Relaxed structures from a DFT study of these cases:
- a regular Si-Si bond with added 2 H near the interface of nitrided SiO2 on Si(001)
- a regular Si-Si bond near the interface of nitrided SiO2 on Si(001)

They can include metastable forms and reference structures, such as a clean host or a free molecule. Learned potentials proposed many of the starting structures, and made any amorphous part.

A periodic cell (H7N9O79Si169, charge +1, net moment 1 μB), relaxed in r2SCAN:
264
Lattice="12.1738 0 0 0 12.1738 0 0.1774 0.0424 29.7856" pbc="T T T"
O 0.747 5.77 0.119
O 4.861 9.846 0.164
O 7.217 2.595 0.298
Si 10.7 11.713 0.331
Si 1.615 0.284 0.365
Si 4.035 5.385 0.542
Si 8.767 3.045 0.552
O 1.286 3.413 0.636
Si 10.767 7.879 0.587
Si 6.36 10.358 0.604
Si 5.786 1.912 0.66
Si 8.486 7 0.725
Si 3.416 9.277 0.719
Si 0.075 6.34 1.545
Si 9.792 1.255 1.725
Si 1.411 2.209 1.738
Si 10.943 9.871 1.804
Si 4.854 3.665 1.889
Si 8.611 4.965 1.873
Si 3.757 7.289 1.867
Si 7.346 8.644 1.903
Si 6.106 0.035 1.992
Si 2.418 10.934 1.961
Si 11.641 1.843 3.087
Si 10.558 5.443 3.077
Si 1.837 6.757 3.11
Si 8.027 0.617 3.205
Si 3.079 2.974 3.237
Si 6.737 4.326 3.183
Si 5.554 7.919 3.236
Si 9.162 9.289 3.238
Si 0.593 10.303 3.237
Si 4.24 11.644 3.286
Si 9.851 7.33 4.43
Si 0.031 0.029 4.515
Si 7.377 2.478 4.516
Si 11.052 3.651 4.506
Si 2.427 4.887 4.471
Si 6.146 6.106 4.588
Si 1.247 8.507 4.573
Si 4.893 9.764 4.556
Si 8.573 11.033 4.649
Si 3.7 1.25 4.671
Si 1.833 0.629 5.932
Si 5.572 1.865 5.929
Si 9.203 3.085 5.872
Si 0.658 4.282 5.894
Si 4.266 5.493 5.866
Si 8.023 6.727 5.853
Si 11.593 7.926 5.901
Si 3.079 9.139 5.91
Si 6.716 10.387 5.925
Si 10.424 11.621 5.943
Si 8.595 4.912 7.243
Si 7.37 8.542 7.235
Si 6.131 0.031 7.292
Si 9.798 1.276 7.268
Si 1.256 2.474 7.272
Si 4.911 3.692 7.254
Si 12.209 6.107 7.252
Si 3.688 7.31 7.258
Si 11.011 9.763 7.266
Si 2.465 10.967 7.261
Si 7.976 0.638 8.617
Si 11.612 1.88 8.635
Si 3.09 3.071 8.622
Si 6.743 4.316 8.597
Si 10.401 5.52 8.625
Si 1.856 6.716 8.615
Si 5.534 7.93 8.596
Si 9.174 9.164 8.616
Si 0.66 10.361 8.629
Si 4.286 11.588 8.62
Si 7.356 2.474 9.941
Si 12.227 0.031 9.962
Si 3.665 1.232 9.974
Si 11.02 3.712 9.984
Si 2.485 4.906 9.982
Si 6.135 6.129 9.984
Si 9.779 7.344 9.987
Si 1.258 8.536 9.987
Si 4.905 9.754 9.968
Si 8.572 10.985 9.981
Si 5.516 1.849 11.269
Si 9.18 3.103 11.297
Si 4.295 5.56 11.349
Si 11.602 7.958 11.348
Si 3.079 9.144 11.348
Si 6.729 10.38 11.324
Si 10.414 11.595 11.316
Si 1.85 0.622 11.362
Si 0.678 4.284 11.353
Si 7.956 6.725 11.353
Si 9.828 1.283 12.615
Si 4.92 3.683 12.598
Si 6.098 0.046 12.654
Si 1.27 2.453 12.731
Si 8.569 4.885 12.705
Si 12.238 6.126 12.677
Si 7.328 8.556 12.697
Si 11.008 9.795 12.714
Si 2.434 10.945 12.717
Si 3.681 7.371 12.778
Si 7.983 0.709 13.896
Si 3.171 3.057 14.002
Si 6.697 4.248 14.003
Si 10.445 5.452 14.021
Si 9.156 9.195 14.026
Si 4.267 11.575 14.026
Si 11.598 1.82 14.078
Si 1.82 6.734 14.12
Si 5.53 8.015 14.135
Si 0.631 10.338 14.15
Si 9.842 7.31 15.292
Si 8.507 11.097 15.271
Si 3.742 1.236 15.377
Si 7.324 2.44 15.36
Si 2.501 4.839 15.353
Si 6.046 6.024 15.376
Si 11.034 3.666 15.459
Si 4.936 9.89 15.537
Si 12.217 12.181 15.493
Si 1.175 8.514 15.582
Si 7.851 7.005 16.387
Si 5.73 1.287 16.642
Si 8.977 3.565 16.56
Si 1.85 0.913 16.731
Si 0.86 3.88 16.705
Si 4.13 5.82 16.723
Si 6.611 11.225 16.678
Si 10.189 11.92 16.655
H 9.799 1.189 16.837
Si 3.177 8.892 16.802
Si 11.381 8.037 16.894
O 3.702 7.36 17.038
O 7.281 8.4 17.044
H 10.791 9.398 16.956
O 1.335 2.397 17.253
H 8.511 6.38 17.755
H 5.555 1.814 18.021
O 0.72 4.879 17.983
O 2.312 12.154 18.004
O 8.966 3.475 18.206
O 4.261 5.168 18.218
N 9.985 11.217 18.247
N 7.211 10.79 18.331
N 3.033 9.494 18.444
O 0.435 10.43 18.404
Si 7.052 9.094 18.509
Si 1.969 10.794 18.825
O 5.594 8.706 19.033
Si 8.512 11.668 19.065
O 8.293 1.126 19.172
Si 11.226 10.535 19.241
Si 8.453 6.7 19.307
Si 11.239 7.456 19.279
O 8.166 8.287 19.415
Si 8.403 2.715 19.527
Si 0.867 5.199 19.558
O 7.145 5.84 19.581
Si 4.086 8.737 19.611
Si 3.828 5.586 19.735
O 0.468 6.771 19.746
N 9.993 6.207 19.798
O 6.913 3.257 19.942
O 3.726 7.189 19.945
O 2.371 4.954 20.077
N 10.992 8.987 20.086
O 11.914 4.322 20.324
O 1.982 11.033 20.419
O 11.337 11.682 20.4
Si 6.547 4.7 20.59
O 8.745 11.19 20.601
O 4.956 4.915 20.688
N 9.418 3.272 20.832
Si 10.407 4.749 20.775
O 4.068 9.625 20.968
Si 10.082 11.661 21.432
Si 2.933 10.575 21.647
Si 10.745 8.987 21.824
O 7.364 4.998 21.954
O 9.839 0.877 22.118
O 10.506 5.303 22.305
O 9.432 8.151 22.257
O 3.484 11.942 22.299
Si 9.317 2.373 22.354
O 10.461 10.472 22.429
O 12.048 8.456 22.619
O 2.179 9.69 22.753
O 7.843 2.226 23.043
O 5.849 0.496 23.089
O 10.384 2.976 23.389
Si 7.058 5.634 23.417
O 5.464 5.494 23.48
O 7.427 7.205 23.55
Si 4.309 0.315 23.565
O 0.44 4.397 23.622
Si 11.008 4.447 23.596
Si 0.971 9.099 23.631
Si 8.745 8.141 23.745
Si 6.987 1.211 24.001
O 2.91 5.22 24
O 3.86 1.771 24.154
O 8.41 9.63 24.309
O 7.822 4.771 24.548
O 7.932 0.056 24.566
Si 4.379 5.414 24.648
O 1.459 7.907 24.602
O 0.391 10.278 24.557
Si 1.592 4.619 24.723
H 9.661 7.487 24.672
O 4.147 11.389 24.741
O 10.4 5.005 24.975
O 10.304 11.439 25.075
O 6.188 1.941 25.247
Si 8.75 10.982 25.157
Si 4.63 2.447 25.447
O 4.67 4.07 25.504
O 4.518 6.782 25.496
O 1.895 3.276 25.553
Si 8.983 4.618 25.677
Si 11.679 10.914 25.737
O 1.107 5.64 25.853
O 5.36 9.382 25.879
Si 0.911 7.213 25.96
Si 4.354 10.64 26.142
O 11.512 7.435 26.21
O 9.038 3.112 26.259
Si 5.266 7.857 26.457
O 0.369 12.05 26.486
O 2.974 9.986 26.706
O 8.378 10.748 26.708
O 6.747 7.348 26.773
N 3.775 2.028 26.902
O 8.708 5.628 26.882
O 11.27 9.872 26.894
Si 2.295 2.919 27.084
O 1.704 7.755 27.243
O 9.222 8.181 27.229
O 4.854 11.729 27.249
Si 10.819 8.393 27.308
O 10.795 1.466 27.468
Si 8.146 7.006 27.484
Si 9.393 2.242 27.59
O 1.15 2.018 27.743
Si 2.87 8.727 27.733
Si 12.246 0.835 27.761
H 7.264 1.328 27.813
O 4.304 7.952 27.761
N 8.23 1.028 27.864
Si 4.213 0.829 28.048
O 2.347 4.239 28.047
Si 8.446 11.53 28.125
O 9.546 3.298 28.829
O 11.344 8.083 28.79
O 9.867 11.307 28.896
O 2.948 0.401 28.969
O 5.354 1.465 29.004
O 7.295 10.829 29.019
O 7.918 6.82 29.057
H 5.119 5.627 29.166
O 2.559 9.184 29.237
N 0.213 0.097 29.342
Si 2.093 4.7 29.599

A periodic cell (H7N9O79Si169, charge +2), relaxed in r2SCAN:
264
Lattice="12.1738 0 0 0 12.1738 0 0.1774 0.0424 29.7856" pbc="T T T"
O 0.742 5.772 0.122
O 4.857 9.846 0.166
O 7.211 2.596 0.303
Si 10.693 11.715 0.329
Si 1.608 0.286 0.364
Si 4.031 5.385 0.542
Si 8.761 3.047 0.552
O 1.283 3.417 0.64
Si 10.76 7.879 0.589
Si 6.355 10.36 0.604
Si 5.78 1.913 0.661
Si 8.479 7.001 0.726
Si 3.412 9.277 0.718
Si 0.07 6.342 1.546
Si 9.786 1.256 1.726
Si 1.407 2.21 1.737
Si 10.938 9.872 1.804
Si 4.849 3.665 1.891
Si 8.605 4.966 1.874
Si 3.753 7.289 1.867
Si 7.342 8.646 1.904
Si 6.101 0.034 1.993
Si 2.413 10.935 1.961
Si 11.637 1.842 3.088
Si 10.554 5.443 3.077
Si 1.834 6.756 3.111
Si 8.022 0.616 3.206
Si 3.074 2.971 3.239
Si 6.732 4.325 3.183
Si 5.55 7.918 3.236
Si 9.16 9.287 3.24
Si 0.589 10.302 3.237
Si 4.236 11.642 3.287
Si 9.849 7.328 4.432
Si 0.028 0.028 4.515
Si 7.372 2.476 4.517
Si 11.048 3.65 4.506
Si 2.424 4.885 4.47
Si 6.142 6.105 4.588
Si 1.244 8.505 4.573
Si 4.89 9.761 4.557
Si 8.571 11.031 4.65
Si 3.695 1.247 4.673
Si 1.829 0.624 5.934
Si 5.567 1.863 5.93
Si 9.2 3.083 5.871
Si 0.655 4.28 5.894
Si 4.262 5.49 5.865
Si 8.02 6.724 5.853
Si 11.592 7.921 5.903
Si 3.077 9.136 5.912
Si 6.713 10.383 5.925
Si 10.422 11.618 5.944
Si 8.593 4.909 7.243
Si 7.367 8.537 7.235
Si 6.129 0.027 7.289
Si 9.796 1.273 7.267
Si 1.255 2.473 7.272
Si 4.907 3.691 7.256
Si 12.21 6.103 7.256
Si 3.683 7.304 7.259
Si 11.01 9.758 7.266
Si 2.462 10.961 7.264
Si 7.974 0.634 8.613
Si 11.611 1.877 8.632
Si 3.086 3.07 8.625
Si 6.742 4.313 8.597
Si 10.399 5.516 8.625
Si 1.858 6.708 8.625
Si 5.53 7.922 8.594
Si 9.173 9.158 8.614
Si 0.658 10.349 8.633
Si 4.285 11.585 8.619
Si 7.355 2.47 9.938
Si 12.228 0.026 9.955
Si 3.669 1.232 9.972
Si 11.022 3.708 9.983
Si 2.489 4.9 9.998
Si 6.133 6.124 9.986
Si 9.778 7.34 9.988
Si 1.253 8.524 9.999
Si 4.896 9.745 9.962
Si 8.568 10.979 9.974
Si 5.519 1.849 11.273
Si 9.182 3.097 11.292
Si 6.721 10.368 11.309
Si 10.414 11.588 11.303
Si 1.855 0.614 11.352
Si 0.671 4.282 11.362
Si 4.307 5.548 11.367
Si 7.955 6.723 11.352
Si 11.594 7.941 11.364
Si 3.076 9.134 11.354
Si 6.081 0.024 12.636
Si 9.831 1.273 12.603
Si 4.945 3.672 12.63
Si 1.289 2.445 12.718
Si 8.571 4.881 12.699
Si 12.226 6.11 12.71
Si 7.317 8.553 12.693
Si 11.005 9.797 12.711
Si 2.43 10.944 12.715
Si 3.681 7.362 12.786
Si 7.967 0.695 13.857
Si 3.175 3.058 14.007
Si 6.735 4.258 14.034
Si 9.149 9.198 14.012
Si 4.26 11.571 14.028
Si 11.612 1.817 14.05
Si 10.411 5.445 14.052
Si 1.82 6.731 14.13
Si 5.528 8.016 14.143
Si 0.626 10.335 14.149
Si 7.319 2.395 15.344
Si 9.834 7.331 15.303
Si 8.444 11.094 15.264
Si 3.734 1.235 15.377
Si 2.512 4.84 15.36
Si 6.05 6.029 15.401
Si 12.235 0.026 15.496
Si 11.071 3.644 15.454
Si 4.921 9.89 15.545
Si 1.179 8.517 15.583
Si 7.828 7.079 16.388
Si 5.712 1.292 16.648
Si 9.234 2.8 16.613
Si 10.21 11.749 16.619
Si 0.884 3.88 16.719
Si 4.129 5.821 16.74
Si 6.572 11.234 16.699
Si 1.865 0.919 16.759
H 9.76 1.262 16.813
Si 3.169 8.892 16.817
Si 11.384 8.066 16.889
H 10.816 9.448 16.886
O 3.698 7.362 17.045
O 7.261 8.461 17.044
O 1.349 2.399 17.281
H 8.468 6.399 17.741
H 5.562 1.847 18.018
O 0.717 4.893 17.979
O 2.325 12.156 18.023
O 8.977 3.388 18.13
O 4.253 5.17 18.231
N 9.978 11.25 18.248
N 7.195 10.811 18.345
O 0.424 10.462 18.402
Si 7.033 9.117 18.528
N 3.019 9.492 18.456
Si 1.966 10.797 18.842
O 5.582 8.716 19.045
Si 8.49 11.681 19.081
O 8.283 1.134 19.177
Si 8.442 6.72 19.312
Si 11.23 7.487 19.28
Si 11.232 10.564 19.265
O 8.167 8.308 19.402
Si 8.4 2.731 19.521
Si 0.859 5.219 19.556
O 7.132 5.871 19.588
Si 4.074 8.742 19.63
Si 3.82 5.591 19.749
O 0.46 6.794 19.729
N 9.986 6.231 19.784
O 6.916 3.293 19.901
O 3.722 7.194 19.956
O 2.358 4.968 20.081
N 10.986 9.017 20.089
O 11.902 4.343 20.312
O 1.962 11.026 20.434
O 11.323 11.725 20.4
Si 6.541 4.718 20.592
O 8.748 11.191 20.602
O 4.95 4.917 20.695
N 9.408 3.299 20.815
Si 10.401 4.774 20.776
O 4.061 9.638 20.977
Si 10.074 11.685 21.444
Si 2.924 10.583 21.665
Si 10.741 9.009 21.837
O 7.361 5.003 21.953
O 9.81 0.906 22.103
O 10.502 5.328 22.3
O 9.422 8.178 22.252
O 3.473 11.956 22.3
Si 9.293 2.402 22.351
O 10.469 10.499 22.433
O 12.047 8.47 22.613
O 2.178 9.692 22.766
O 7.819 2.249 23.031
O 5.84 0.503 23.09
O 10.369 3.001 23.373
Si 7.05 5.642 23.42
O 5.457 5.498 23.475
O 7.421 7.215 23.536
Si 4.3 0.325 23.571
O 0.432 4.407 23.618
Si 11.002 4.467 23.596
Si 0.967 9.102 23.643
Si 8.732 8.159 23.744
Si 6.976 1.225 24
O 2.902 5.226 24
O 3.853 1.781 24.157
O 8.397 9.649 24.299
O 7.818 4.781 24.547
O 7.939 0.079 24.552
Si 4.371 5.422 24.647
O 1.446 7.904 24.604
O 0.381 10.281 24.56
Si 1.585 4.625 24.724
H 9.652 7.507 24.668
O 4.135 11.394 24.739
O 10.391 5.02 24.973
O 10.298 11.443 25.075
O 6.181 1.95 25.247
Si 8.742 10.998 25.156
Si 4.622 2.457 25.451
O 4.664 4.08 25.505
O 4.514 6.792 25.488
O 1.887 3.279 25.552
Si 8.977 4.628 25.681
Si 11.671 10.919 25.743
O 1.093 5.641 25.855
O 5.351 9.389 25.878
Si 0.898 7.213 25.967
Si 4.344 10.645 26.143
O 11.5 7.441 26.212
O 9.036 3.121 26.258
Si 5.258 7.864 26.456
O 0.363 12.055 26.487
O 2.964 9.989 26.706
O 8.364 10.762 26.703
O 6.74 7.355 26.77
N 3.768 2.036 26.904
O 8.702 5.639 26.884
O 11.262 9.877 26.899
Si 2.286 2.925 27.085
O 1.694 7.758 27.245
O 9.211 8.191 27.231
O 4.844 11.736 27.247
Si 10.808 8.399 27.312
O 10.788 1.471 27.469
Si 8.136 7.015 27.486
Si 9.387 2.249 27.591
O 1.143 2.023 27.745
Si 2.861 8.729 27.734
Si 12.239 0.841 27.762
H 7.257 1.338 27.814
O 4.295 7.954 27.759
N 8.223 1.037 27.863
Si 4.205 0.834 28.049
O 2.337 4.245 28.046
Si 8.437 11.538 28.125
O 9.538 3.303 28.831
O 11.335 8.085 28.791
O 9.858 11.313 28.895
O 2.941 0.404 28.969
O 5.347 1.467 29.007
O 7.289 10.833 29.019
O 7.909 6.826 29.06
H 5.119 5.627 29.169
O 2.553 9.185 29.238
N 0.206 0.1 29.343
Si 2.088 4.703 29.6

A periodic cell (H7N9O79Si169), relaxed in r2SCAN:
264
Lattice="12.1738 0 0 0 12.1738 0 0.1774 0.0424 29.7856" pbc="T T T"
O 0.737 5.772 0.121
O 4.854 9.85 0.164
O 7.206 2.604 0.298
Si 10.694 11.717 0.334
Si 1.609 0.289 0.368
Si 4.025 5.39 0.547
Si 8.757 3.05 0.555
O 1.274 3.414 0.634
Si 10.76 7.884 0.587
Si 6.354 10.36 0.608
Si 5.778 1.916 0.663
Si 8.479 7.005 0.722
Si 3.409 9.281 0.719
Si 0.064 6.344 1.547
Si 9.781 1.259 1.725
Si 1.401 2.214 1.741
Si 10.932 9.877 1.806
Si 4.844 3.669 1.891
Si 8.6 4.971 1.874
Si 3.745 7.295 1.872
Si 7.335 8.645 1.904
Si 6.097 0.038 1.993
Si 2.407 10.937 1.961
Si 11.629 1.85 3.088
Si 10.545 5.452 3.08
Si 1.823 6.764 3.113
Si 8.015 0.625 3.207
Si 3.067 2.983 3.239
Si 6.725 4.334 3.186
Si 5.541 7.926 3.24
Si 9.149 9.296 3.239
Si 0.581 10.311 3.239
Si 4.228 11.651 3.286
Si 9.836 7.339 4.434
Si 12.191 0.037 4.516
Si 7.364 2.485 4.518
Si 11.038 3.658 4.507
Si 2.414 4.896 4.475
Si 6.131 6.113 4.592
Si 1.231 8.515 4.575
Si 4.878 9.772 4.559
Si 3.686 1.258 4.671
Si 8.557 11.04 4.65
Si 1.818 0.639 5.932
Si 5.557 1.874 5.929
Si 9.189 3.095 5.874
Si 0.642 4.292 5.896
Si 4.251 5.505 5.872
Si 8.007 6.739 5.859
Si 11.575 7.938 5.904
Si 3.062 9.15 5.912
Si 6.698 10.399 5.929
Si 10.406 11.633 5.943
Si 8.578 4.922 7.246
Si 7.352 8.555 7.239
Si 6.112 0.043 7.296
Si 9.782 1.286 7.271
Si 1.239 2.483 7.275
Si 4.895 3.7 7.255
Si 12.19 6.118 7.252
Si 3.671 7.324 7.263
Si 10.989 9.777 7.267
Si 2.446 10.978 7.262
Si 7.958 0.653 8.619
Si 11.594 1.891 8.64
Si 3.074 3.079 8.623
Si 6.724 4.329 8.599
Si 10.384 5.532 8.627
Si 1.835 6.731 8.614
Si 5.516 7.95 8.603
Si 9.154 9.18 8.621
Si 0.636 10.381 8.627
Si 4.263 11.601 8.624
Si 7.334 2.487 9.944
Si 12.202 0.043 9.975
Si 3.636 1.241 9.982
Si 11 3.723 9.987
Si 2.465 4.917 9.974
Si 6.115 6.144 9.984
Si 9.758 7.357 9.987
Si 1.233 8.557 9.977
Si 4.891 9.777 9.979
Si 8.553 11.005 9.987
Si 5.49 1.858 11.269
Si 9.157 3.12 11.3
Si 4.267 5.579 11.342
Si 11.582 7.976 11.342
Si 3.049 9.166 11.338
Si 6.716 10.411 11.339
Si 10.39 11.611 11.333
Si 1.818 0.642 11.382
Si 0.664 4.294 11.351
Si 7.934 6.741 11.354
Si 9.802 1.305 12.627
Si 4.88 3.692 12.581
Si 6.094 0.081 12.682
Si 8.54 4.9 12.706
Si 12.226 6.143 12.657
Si 7.314 8.578 12.696
Si 10.976 9.798 12.722
Si 2.416 10.959 12.723
Si 1.225 2.473 12.759
Si 3.653 7.397 12.762
Si 7.969 0.777 13.943
Si 3.143 3.073 14.008
Si 6.643 4.256 13.981
Si 10.441 5.478 13.994
Si 9.135 9.19 14.049
Si 4.253 11.591 14.034
Si 11.537 1.876 14.118
Si 1.799 6.751 14.111
Si 5.5 8.037 14.102
Si 0.607 10.349 14.146
Si 6.011 6.074 15.302
Si 9.784 7.289 15.295
Si 8.507 11.116 15.256
Si 3.741 1.256 15.386
Si 7.349 2.538 15.421
Si 2.454 4.852 15.357
Si 12.196 0.026 15.476
Si 10.901 3.722 15.505
Si 4.928 9.887 15.524
Si 1.147 8.524 15.581
Si 7.918 6.616 16.466
Si 5.751 1.287 16.636
Si 8.795 4 16.646
Si 1.828 0.932 16.714
Si 0.782 3.896 16.69
Si 4.125 5.835 16.677
Si 6.62 11.191 16.665
Si 10.183 11.938 16.653
Si 3.162 8.9 16.785
H 9.795 1.195 16.853
Si 11.358 7.997 16.89
O 3.671 7.366 17.023
H 10.767 9.356 16.992
O 7.29 8.093 17.131
O 1.283 2.409 17.219
H 8.853 6.56 17.867
H 5.534 1.761 18.031
O 0.686 4.864 18.001
O 2.291 12.178 17.995
O 8.966 3.517 18.237
O 4.294 5.188 18.175
N 9.995 11.207 18.236
N 7.246 10.699 18.282
N 3.035 9.512 18.428
O 0.439 10.429 18.397
Si 7.076 8.98 18.482
Si 1.97 10.809 18.809
O 5.59 8.704 19.02
Si 8.508 11.632 19.039
O 8.298 1.103 19.16
Si 11.23 10.526 19.23
Si 8.538 6.726 19.34
Si 11.286 7.434 19.297
Si 8.424 2.703 19.517
O 7.247 5.796 19.516
O 8.151 8.29 19.531
Si 0.896 5.187 19.566
Si 4.089 8.74 19.587
Si 3.858 5.597 19.691
O 0.53 6.769 19.754
N 10.06 6.217 19.895
O 3.712 7.194 19.921
O 6.934 3.231 19.97
O 2.415 4.931 20.042
N 11.017 8.977 20.086
O 11.964 4.326 20.383
O 1.989 11.052 20.406
O 11.332 11.672 20.396
Si 6.596 4.711 20.545
O 5.008 4.957 20.641
O 8.739 11.166 20.583
N 9.448 3.251 20.843
Si 10.442 4.738 20.81
O 4.062 9.62 20.956
Si 10.068 11.642 21.415
Si 2.937 10.58 21.628
Si 10.751 8.977 21.816
O 7.389 5.032 21.926
O 9.811 0.844 22.126
O 9.448 8.134 22.271
O 3.494 11.941 22.293
Si 9.33 2.355 22.355
O 10.505 5.262 22.357
O 10.453 10.459 22.422
O 12.052 8.455 22.624
O 2.178 9.708 22.746
O 5.855 0.503 23.09
O 7.856 2.231 23.061
O 10.405 2.923 23.41
Si 7.076 5.635 23.394
O 5.484 5.466 23.474
Si 4.314 0.319 23.558
O 0.454 4.364 23.634
Si 11.021 4.397 23.625
O 7.422 7.21 23.557
Si 0.975 9.11 23.624
Si 8.75 8.133 23.747
Si 6.993 1.214 24.004
O 2.927 5.209 23.993
O 3.862 1.773 24.155
O 8.416 9.623 24.316
O 7.849 4.775 24.526
O 7.923 0.049 24.578
Si 4.396 5.405 24.637
O 1.469 7.923 24.603
O 0.394 10.287 24.554
Si 1.61 4.614 24.721
H 9.651 7.473 24.685
O 4.15 11.397 24.74
O 10.427 4.952 25.015
O 10.301 11.44 25.081
Si 8.749 10.977 25.158
O 6.189 1.937 25.253
Si 4.633 2.445 25.448
O 4.676 4.069 25.512
O 4.534 6.779 25.479
O 1.909 3.276 25.561
Si 8.984 4.605 25.676
Si 11.679 10.914 25.734
O 1.13 5.646 25.843
O 5.361 9.384 25.872
Si 0.92 7.216 25.953
Si 4.356 10.643 26.137
O 11.52 7.425 26.212
O 9.003 3.101 26.268
Si 5.271 7.857 26.444
O 0.362 12.052 26.49
O 2.976 9.988 26.701
O 8.379 10.742 26.711
O 6.751 7.355 26.77
N 3.776 2.026 26.906
O 8.702 5.623 26.877
O 11.276 9.865 26.888
Si 2.299 2.918 27.091
O 1.705 7.758 27.241
O 9.229 8.174 27.227
Si 10.826 8.387 27.305
O 4.852 11.726 27.253
O 10.789 1.474 27.47
Si 8.148 7.003 27.479
Si 9.38 2.239 27.596
O 1.147 2.02 27.743
O 4.305 7.949 27.747
Si 2.873 8.728 27.727
Si 12.239 0.84 27.763
H 7.258 1.318 27.82
N 8.225 1.021 27.877
Si 4.211 0.826 28.051
O 2.346 4.239 28.053
Si 8.444 11.523 28.128
O 9.536 3.299 28.831
O 11.345 8.085 28.79
O 9.868 11.304 28.895
O 2.944 0.403 28.971
O 5.351 1.463 29.007
O 7.295 10.82 29.022
O 7.917 6.82 29.052
H 5.104 5.634 29.168
O 2.561 9.185 29.23
N 0.206 0.104 29.344
Si 2.085 4.704 29.604
